Relaxed structures: Pm-3m LaPd3(111) on P63/mmc InGaO3(0001)

2 cells of LaPd3(111) on 6 of InGaO3(0001), with [10-1] along [01-10]; the film is strained by −2.8% and −2.8% in the plane and +2.8% along its normal. The learned potential PET-MAD placed the film on the substrate, for up to three pairs of terminations. DFT then relaxed up to 6 Å on each side of the interface, with the rest of the substrate held and the rest of the film rigid, and the same atoms of each slab alone.

The strained slab of Pm-3m LaPd3(111) alone (10 La and 30 Pd atoms), relaxed in r2SCAN+rVV10:
40
Lattice="-4.9823 -2.8765 0 4.9823 -8.6296 0 0 0 24" pbc="T T F"
La 1.266 -5.849 6.805
La -3.717 -2.973 6.805
Pd 1.283 -8.73 7.169
Pd -1.23 -7.281 7.173
Pd 3.756 -7.302 7.171
Pd -1.226 -4.426 7.171
Pd 1.283 -2.977 7.169
Pd -1.23 -1.528 7.173
Pd 2.086 -10.193 9.511
Pd 4.62 -8.731 9.51
Pd 2.086 -7.271 9.51
Pd -0.363 -5.855 9.51
Pd -2.896 -4.394 9.51
Pd 2.086 -4.44 9.511
La -0.391 -8.733 9.561
La -0.391 -2.98 9.561
Pd 0.439 -10.172 12.001
La 2.93 -8.734 12.001
Pd 0.439 -7.296 12.001
La -2.052 -5.858 12.001
Pd 2.93 -5.858 12.001
Pd 0.439 -4.419 12.001
Pd -2.052 -2.981 12.001
Pd 0.439 -1.543 12.001
La 1.271 -5.855 14.44
La -3.711 -2.978 14.44
Pd 1.242 -8.73 14.488
Pd -1.21 -7.317 14.487
Pd 3.775 -7.269 14.49
Pd -1.208 -4.392 14.49
Pd 1.242 -2.977 14.488
Pd -1.21 -1.564 14.487
Pd 2.107 -10.156 16.829
Pd 4.575 -8.729 16.828
Pd 2.104 -7.304 16.826
Pd -0.407 -5.852 16.828
Pd -2.879 -4.428 16.826
Pd 2.107 -4.403 16.829
La -0.395 -8.724 17.195
La -0.395 -2.971 17.195
